Relaxed surfaces of Ba6SnSbN2 (P-6m2)

Miller indices refer to the conventional cell with roughly a = 7.7 Å, c = 6.7 Å. A slab's termination, or an adsorbate's site, needn't be the most stable one. Unless it was free, the lattice is the bulk crystal's, which may come from another functional.

A (10-10) slab (12 Ba, 4 N, 2 Sb and 2 Sn atoms, net moment 1.3 μB), relaxed in r2SCAN with the first 8 atoms held:
20
Lattice="6.6858 0 0 0 7.645 0 0 0 26.8347" pbc="T T F"
Ba 3.343 1.812 11.153
Ba 3.343 5.833 11.153
Ba 0 0 12.213
Sn 0 3.823 12.314
Sb 3.343 0 14.521
Ba 3.343 3.823 14.636
Ba 0 1.998 15.675
Ba 0 5.647 15.675
Ba 3.343 0 8.052
Sb 3.343 3.823 8.276
Ba 0 1.94 9.112
Ba 0 5.705 9.112
N 1.654 0 10.015
N 5.031 0 10.015
N 1.684 3.823 16.834
N 5.002 3.823 16.834
Ba 3.343 1.898 17.699
Ba 3.343 5.747 17.699
Sn 0 0 18.651
Ba 0 3.823 18.786

A (11-20) slab (18 Ba, 6 N, 3 Sb and 3 Sn atoms, net moment 2.4 μB), relaxed in r2SCAN:
30
Lattice="6.6858 0 0 0 13.2416 0 0 0 27.0935" pbc="T T F"
Ba 0 5.529 8.04
Ba 3.343 7.854 8.096
N 1.675 6.626 9.578
N 5.011 6.626 9.578
Ba 3.343 4.459 9.896
Ba 0 8.865 9.92
Sn 0 2.507 9.973
Sb 3.343 10.718 10.025
Ba 0 5.625 11.598
Ba 3.343 7.641 11.648
Ba 3.343 0.912 11.66
Ba 0 12.208 11.676
Ba 0 2.064 13.547
Sb 3.343 4.42 13.547
Sn 0 8.699 13.547
Ba 3.343 11.092 13.547
N 1.665 13.219 13.547
N 5.021 13.219 13.547
Ba 3.343 0.912 15.434
Ba 3.343 7.641 15.446
Ba 0 12.208 15.417
Ba 0 5.625 15.496
Sn 0 2.507 17.12
Sb 3.343 10.718 17.069
Ba 3.343 4.459 17.198
Ba 0 8.865 17.173
N 1.675 6.626 17.516
N 5.011 6.626 17.516
Ba 3.343 7.854 18.998
Ba 0 5.529 19.054

A (21-30) slab (30 Ba, 10 N, 5 Sb and 5 Sn atoms, net moment 3.5 μB), relaxed in r2SCAN with the first 22 atoms held:
50
Lattice="6.6858 0 0 0 20.2269 0 0 0 29.777" pbc="T T F"
N 1.68 7.224 12.379
N 5.006 7.224 12.379
Ba 3.343 5.169 12.775
Ba 3.343 15.133 12.905
Sn 0 2.89 13.213
Ba 0 13.069 13.289
Ba 3.343 8.594 13.961
Sb 3.343 18.782 14.048
Ba 0 6.534 14.37
Ba 0 16.516 14.484
N 1.68 14.448 14.882
N 5.006 14.448 14.882
Ba 3.343 12.393 15.277
Ba 3.343 2.13 15.407
Sn 0 10.113 15.716
Ba 0 0.066 15.792
Ba 3.343 15.817 16.463
Sb 3.343 5.779 16.55
Ba 0 13.758 16.872
Ba 0 3.513 16.986
N 1.68 1.445 17.384
N 5.006 1.445 17.384
Ba 3.343 1.002 8.05
Ba 0 18.914 8.442
Sb 3.343 4.223 9.379
Ba 0 2.299 9.616
N 1.676 0.079 9.739
N 5.009 0.079 9.739
Ba 3.343 7.923 10.493
Ba 3.343 18.217 10.453
Ba 0 5.775 10.87
Sn 0 16.337 10.909
Ba 3.343 1.463 11.585
Sb 3.343 11.356 11.881
Ba 0 19.707 11.917
Ba 0 9.443 12.15
Ba 3.343 19.58 17.643
Ba 3.343 9.354 17.752
Sn 0 17.535 18.008
Ba 0 7.394 18.213
Sb 3.343 12.674 18.807
Ba 3.343 3.025 18.889
Ba 0 0.863 19.305
Ba 0 10.884 19.278
N 1.672 8.734 20.01
N 5.014 8.734 20.01
Ba 3.343 6.592 20.131
Sn 0 4.54 20.409
Ba 3.343 10.239 21.229
Ba 0 7.925 21.721

A (10-11) slab (18 Ba, 6 N, 3 Sb and 3 Sn atoms, net moment 2.3 μB), relaxed in r2SCAN with the first 13 atoms held:
30
Lattice="7.645 0 0 3.8225 9.4093 0 0 0 29.9133" pbc="T T F"
Ba 5.634 6.298 12.604
Ba 9.656 6.298 12.604
N 3.823 8.215 13.031
Ba 1.824 0.741 13.465
Ba 5.821 0.741 13.465
Sb 3.823 3.928 14.997
Ba 7.645 3.847 15.079
N 7.645 1.194 15.396
Ba 3.823 7.927 15.71
Sn 7.645 7.856 15.782
Ba 1.812 1.639 17.309
Ba 5.833 1.639 17.309
N 7.645 3.557 17.736
Ba 4.851 1.431 7.898
N 4.004 3.486 8.491
Ba 2.072 5.059 8.79
Ba 5.709 5.328 8.925
Sb 7.66 8.497 10.381
Ba 3.844 8.599 10.419
N 3.825 5.854 10.613
Ba 3.791 3.088 11.076
Sn 7.568 3.053 11.063
Ba 5.744 5.526 17.95
Ba 9.331 5.571 18.306
Sb 3.814 8.634 19.417
Ba 7.7 8.49 19.922
N 7.112 6.018 20.133
Sn 3.792 3.113 20.166
Ba 7.587 3.267 20.373
Ba 5.07 6.193 21.51
